Relaxed structures from a DFT study of AlH2(N(CH3)3) adsorbed on Al-terminated θ-CuAl2(001)

They can include metastable forms and reference structures, such as a clean host or a free molecule. Learned potentials proposed many of the starting structures, and made any amorphous part.

A slab (Al65C3Cu24H11N), relaxed in rev-vdW-DF2 with the first 48 atoms held:
104
Lattice="12.0884 0 0 0 12.0884 0 0 0 25" pbc="T T F"
Al 3.979 0.957 6
Al 10.023 0.957 6
Al 0.957 2.065 6
Al 7.001 2.065 6
Al 5.088 3.979 6
Al 11.132 3.979 6
Al 2.065 5.088 6
Al 8.11 5.088 6
Al 3.979 7.001 6
Al 10.023 7.001 6
Al 0.957 8.11 6
Al 7.001 8.11 6
Al 5.088 10.023 6
Al 11.132 10.023 6
Al 2.065 11.132 6
Al 8.11 11.132 6
Cu 0 0 7.218
Cu 6.044 0 7.218
Cu 3.022 3.022 7.218
Cu 9.066 3.022 7.218
Cu 0 6.044 7.218
Cu 6.044 6.044 7.218
Cu 3.022 9.066 7.218
Cu 9.066 9.066 7.218
Al 2.065 0.957 8.435
Al 8.11 0.957 8.435
Al 5.088 2.065 8.435
Al 11.132 2.065 8.435
Al 0.957 3.979 8.435
Al 7.001 3.979 8.435
Al 3.979 5.088 8.435
Al 10.023 5.088 8.435
Al 2.065 7.001 8.435
Al 8.11 7.001 8.435
Al 5.088 8.11 8.435
Al 11.132 8.11 8.435
Al 0.957 10.023 8.435
Al 7.001 10.023 8.435
Al 3.979 11.132 8.435
Al 10.023 11.132 8.435
Cu 0 0 9.653
Cu 6.044 0 9.653
Cu 3.022 3.022 9.653
Cu 9.066 3.022 9.653
Cu 0 6.044 9.653
Cu 6.044 6.044 9.653
Cu 3.022 9.066 9.653
Cu 9.066 9.066 9.653
Al 3.969 0.98 10.839
Al 10.017 0.969 10.826
Al 0.942 2.081 10.838
Al 6.973 2.081 10.792
Al 11.135 3.973 10.789
Al 8.122 5.088 10.823
Al 3.973 6.983 10.81
Al 10.022 6.99 10.828
Al 0.961 8.134 10.816
Al 6.991 8.126 10.822
Al 5.087 10.024 10.835
Al 11.148 10.03 10.825
Al 2.084 11.161 10.782
Al 8.119 11.152 10.819
Al 5.058 3.966 10.868
Al 2.075 5.088 10.866
Cu 12.079 0.042 12.139
Cu 2.946 3.039 12.114
Cu 9.032 3.032 12.112
Cu 6.089 6.044 12.121
Cu 0.026 6.085 12.135
Cu 3.034 9.105 12.12
Cu 9.075 9.075 12.131
Cu 6.03 12.083 12.119
Al 8.085 0.966 13.123
Al 11.132 2.161 13.084
Al 6.898 3.863 13.052
Al 10.065 5.061 13.14
Al 8.215 6.936 13.09
Al 2.165 6.991 13.065
Al 5.102 8.109 13.127
Al 11.211 8.213 13.087
Al 6.955 9.973 13.1
Al 0.984 10.079 13.127
Al 9.958 11.204 13.094
Al 3.859 11.266 13.063
Al 0.861 4.054 13.228
Al 1.971 1.005 13.301
Al 5.031 1.962 13.3
Al 4.1 5.155 13.253
Al 3.034 3.149 14.691
H 1.575 4.141 14.841
H 1.98 1.712 14.91
H 5.111 2.063 16.64
H 4.98 4.48 16.621
N 3.32 3.179 16.791
H 3.41 5.294 16.849
H 3.635 1.087 16.868
C 4.15 2.01 17.168
H 1.492 2.192 17.185
H 1.402 3.975 17.194
C 4.021 4.434 17.154
C 2.013 3.111 17.485
H 4.197 4.468 18.243
H 4.322 2.003 18.258
H 2.162 3.113 18.578

A slab (Al65C3Cu24H11N), relaxed in rev-vdW-DF2 with the first 48 atoms held:
104
Lattice="12.0884 0 0 0 12.0884 0 0 0 25" pbc="T T F"
Al 3.979 0.957 6
Al 10.023 0.957 6
Al 0.957 2.065 6
Al 7.001 2.065 6
Al 5.088 3.979 6
Al 11.132 3.979 6
Al 2.065 5.088 6
Al 8.11 5.088 6
Al 3.979 7.001 6
Al 10.023 7.001 6
Al 0.957 8.11 6
Al 7.001 8.11 6
Al 5.088 10.023 6
Al 11.132 10.023 6
Al 2.065 11.132 6
Al 8.11 11.132 6
Cu 0 0 7.218
Cu 6.044 0 7.218
Cu 3.022 3.022 7.218
Cu 9.066 3.022 7.218
Cu 0 6.044 7.218
Cu 6.044 6.044 7.218
Cu 3.022 9.066 7.218
Cu 9.066 9.066 7.218
Al 2.065 0.957 8.435
Al 8.11 0.957 8.435
Al 5.088 2.065 8.435
Al 11.132 2.065 8.435
Al 0.957 3.979 8.435
Al 7.001 3.979 8.435
Al 3.979 5.088 8.435
Al 10.023 5.088 8.435
Al 2.065 7.001 8.435
Al 8.11 7.001 8.435
Al 5.088 8.11 8.435
Al 11.132 8.11 8.435
Al 0.957 10.023 8.435
Al 7.001 10.023 8.435
Al 3.979 11.132 8.435
Al 10.023 11.132 8.435
Cu 0 0 9.653
Cu 6.044 0 9.653
Cu 3.022 3.022 9.653
Cu 9.066 3.022 9.653
Cu 0 6.044 9.653
Cu 6.044 6.044 9.653
Cu 3.022 9.066 9.653
Cu 9.066 9.066 9.653
Al 10.008 0.943 10.839
Al 3.954 0.961 10.816
Al 0.927 2.084 10.782
Al 5.106 3.973 10.81
Al 11.109 3.97 10.839
Al 2.064 5.087 10.835
Al 3.963 6.991 10.822
Al 10.008 6.973 10.792
Al 0.936 8.119 10.82
Al 7 8.122 10.822
Al 5.098 10.022 10.828
Al 11.12 10.017 10.826
Al 2.058 11.148 10.825
Al 8.116 11.136 10.789
Al 7 2.075 10.867
Al 8.122 5.058 10.868
Cu 6.004 0.026 12.136
Cu 9.05 2.947 12.114
Cu 2.983 3.035 12.12
Cu 0.008 6.03 12.119
Cu 6.045 6.089 12.121
Cu 9.057 9.033 12.112
Cu 3.013 9.075 12.131
Cu 12.047 12.078 12.139
Al 2.01 0.984 13.127
Al 5.096 2.163 13.066
Al 0.821 3.857 13.062
Al 3.981 5.101 13.128
Al 8.224 6.9 13.051
Al 2.118 6.955 13.1
Al 11.123 8.085 13.123
Al 5.151 8.213 13.09
Al 0.885 9.957 13.093
Al 7.026 10.064 13.14
Al 9.926 11.134 13.083
Al 3.875 11.212 13.087
Al 8.034 0.863 13.23
Al 11.083 1.968 13.303
Al 6.93 4.098 13.254
Al 10.129 5.036 13.298
Al 8.945 3.042 14.688
H 7.951 1.585 14.841
H 10.369 1.966 14.909
H 10.416 4.91 16.588
H 8.019 5.259 16.565
N 8.966 3.38 16.78
H 6.911 3.888 16.831
H 11.079 3.278 16.872
C 10.275 3.974 17.146
C 7.876 4.324 17.123
H 9.569 1.399 17.204
H 7.805 1.67 17.229
C 8.777 2.1 17.5
H 10.309 4.175 18.23
H 7.88 4.53 18.207
H 8.819 2.267 18.59

A slab (Al65C3Cu24H11N), relaxed in rev-vdW-DF2 with the first 48 atoms held:
104
Lattice="12.0884 0 0 0 12.0884 0 0 0 25" pbc="T T F"
Al 3.979 0.957 6
Al 10.023 0.957 6
Al 0.957 2.065 6
Al 7.001 2.065 6
Al 5.088 3.979 6
Al 11.132 3.979 6
Al 2.065 5.088 6
Al 8.11 5.088 6
Al 3.979 7.001 6
Al 10.023 7.001 6
Al 0.957 8.11 6
Al 7.001 8.11 6
Al 5.088 10.023 6
Al 11.132 10.023 6
Al 2.065 11.132 6
Al 8.11 11.132 6
Cu 0 0 7.218
Cu 6.044 0 7.218
Cu 3.022 3.022 7.218
Cu 9.066 3.022 7.218
Cu 0 6.044 7.218
Cu 6.044 6.044 7.218
Cu 3.022 9.066 7.218
Cu 9.066 9.066 7.218
Al 2.065 0.957 8.435
Al 8.11 0.957 8.435
Al 5.088 2.065 8.435
Al 11.132 2.065 8.435
Al 0.957 3.979 8.435
Al 7.001 3.979 8.435
Al 3.979 5.088 8.435
Al 10.023 5.088 8.435
Al 2.065 7.001 8.435
Al 8.11 7.001 8.435
Al 5.088 8.11 8.435
Al 11.132 8.11 8.435
Al 0.957 10.023 8.435
Al 7.001 10.023 8.435
Al 3.979 11.132 8.435
Al 10.023 11.132 8.435
Cu 0 0 9.653
Cu 6.044 0 9.653
Cu 3.022 3.022 9.653
Cu 9.066 3.022 9.653
Cu 0 6.044 9.653
Cu 6.044 6.044 9.653
Cu 3.022 9.066 9.653
Cu 9.066 9.066 9.653
Al 3.979 0.958 10.835
Al 10.007 0.964 10.825
Al 0.948 2.086 10.82
Al 6.982 2.095 10.782
Al 5.096 4.002 10.84
Al 11.138 3.991 10.826
Al 2.094 5.103 10.792
Al 8.124 5.102 10.838
Al 10.019 6.995 10.789
Al 0.944 8.111 10.822
Al 5.094 10.005 10.81
Al 11.133 10.012 10.828
Al 2.075 11.148 10.822
Al 8.105 11.156 10.816
Al 4.009 6.988 10.867
Al 6.992 8.11 10.867
Cu 6.032 0.039 12.12
Cu 12.079 0.009 12.131
Cu 3.037 3.015 12.119
Cu 9.077 3.063 12.138
Cu 0.034 6.053 12.112
Cu 6.12 6.06 12.114
Cu 2.978 9.065 12.121
Cu 9.041 9.107 12.136
Al 2.112 0.904 13.1
Al 8.082 1.012 13.127
Al 11.197 2.137 13.093
Al 5.21 2.2 13.063
Al 0.981 3.987 13.123
Al 10.022 5.184 13.083
Al 2.168 6.886 13.051
Al 11.091 8.084 13.14
Al 0.853 9.959 13.09
Al 6.903 10.014 13.066
Al 3.965 11.13 13.128
Al 9.943 11.235 13.087
Al 8.204 7.076 13.229
Al 7.099 4.027 13.302
Al 4.032 4.981 13.301
Al 4.969 8.179 13.253
Al 6.027 6.165 14.688
H 7.483 7.16 14.839
H 7.102 4.74 14.909
H 4.16 4.711 16.602
H 3.828 7.11 16.575
N 5.701 6.15 16.782
H 5.208 8.209 16.83
H 5.788 4.036 16.877
C 4.767 7.248 17.127
C 5.1 4.846 17.154
H 7.681 5.534 17.197
H 7.422 7.3 17.221
C 6.986 6.331 17.496
H 4.905 4.816 18.239
H 4.567 7.248 18.213
H 6.825 6.292 18.587

A slab (Al65C3Cu24H11N), relaxed in rev-vdW-DF2 with the first 48 atoms held:
104
Lattice="12.0884 0 0 0 12.0884 0 0 0 25" pbc="T T F"
Al 3.979 0.957 6
Al 10.023 0.957 6
Al 0.957 2.065 6
Al 7.001 2.065 6
Al 5.088 3.979 6
Al 11.132 3.979 6
Al 2.065 5.088 6
Al 8.11 5.088 6
Al 3.979 7.001 6
Al 10.023 7.001 6
Al 0.957 8.11 6
Al 7.001 8.11 6
Al 5.088 10.023 6
Al 11.132 10.023 6
Al 2.065 11.132 6
Al 8.11 11.132 6
Cu 0 0 7.218
Cu 6.044 0 7.218
Cu 3.022 3.022 7.218
Cu 9.066 3.022 7.218
Cu 0 6.044 7.218
Cu 6.044 6.044 7.218
Cu 3.022 9.066 7.218
Cu 9.066 9.066 7.218
Al 2.065 0.957 8.435
Al 8.11 0.957 8.435
Al 5.088 2.065 8.435
Al 11.132 2.065 8.435
Al 0.957 3.979 8.435
Al 7.001 3.979 8.435
Al 3.979 5.088 8.435
Al 10.023 5.088 8.435
Al 2.065 7.001 8.435
Al 8.11 7.001 8.435
Al 5.088 8.11 8.435
Al 11.132 8.11 8.435
Al 0.957 10.023 8.435
Al 7.001 10.023 8.435
Al 3.979 11.132 8.435
Al 10.023 11.132 8.435
Cu 0 0 9.653
Cu 6.044 0 9.653
Cu 3.022 3.022 9.653
Cu 9.066 3.022 9.653
Cu 0 6.044 9.653
Cu 6.044 6.044 9.653
Cu 3.022 9.066 9.653
Cu 9.066 9.066 9.653
Al 3.964 0.929 10.793
Al 10.007 0.947 10.822
Al 0.956 2.078 10.822
Al 6.981 2.075 10.82
Al 5.076 3.973 10.826
Al 11.142 3.978 10.828
Al 2.071 5.092 10.79
Al 8.103 5.104 10.825
Al 3.964 6.987 10.838
Al 9.998 7.005 10.816
Al 6.971 8.129 10.782
Al 5.065 10.014 10.839
Al 11.149 10.017 10.81
Al 8.109 11.131 10.835
Al 0.957 8.118 10.867
Al 2.078 11.103 10.867
Cu 0.001 0.044 12.121
Cu 3.013 2.989 12.111
Cu 9.058 3.032 12.131
Cu 6.003 6.034 12.139
Cu 12.049 6.07 12.136
Cu 3.007 8.992 12.114
Cu 9.027 9.079 12.12
Cu 6.053 12.075 12.119
Al 2.179 0.856 13.05
Al 8.163 0.911 13.1
Al 5.079 2.041 13.123
Al 11.196 2.169 13.091
Al 6.93 3.914 13.094
Al 0.982 4.019 13.14
Al 3.882 5.09 13.083
Al 9.92 5.167 13.087
Al 8.055 7.028 13.126
Al 11.138 8.205 13.066
Al 6.865 9.901 13.062
Al 10.024 11.145 13.128
Al 1.99 6.908 13.231
Al 5.039 8.012 13.304
Al 0.883 10.139 13.25
Al 4.086 11.082 13.298
Al 2.901 9.089 14.686
H 1.909 7.631 14.842
H 4.322 8.011 14.911
H 2.072 11.372 16.527
H 4.447 10.9 16.578
N 2.92 9.45 16.774
H 0.892 10.063 16.797
H 5.023 9.242 16.896
C 4.252 9.982 17.148
C 1.875 10.452 17.095
H 3.417 7.446 17.228
H 1.669 7.806 17.23
C 2.659 8.19 17.506
H 4.282 10.199 18.229
H 1.88 10.671 18.177
H 2.697 8.367 18.595
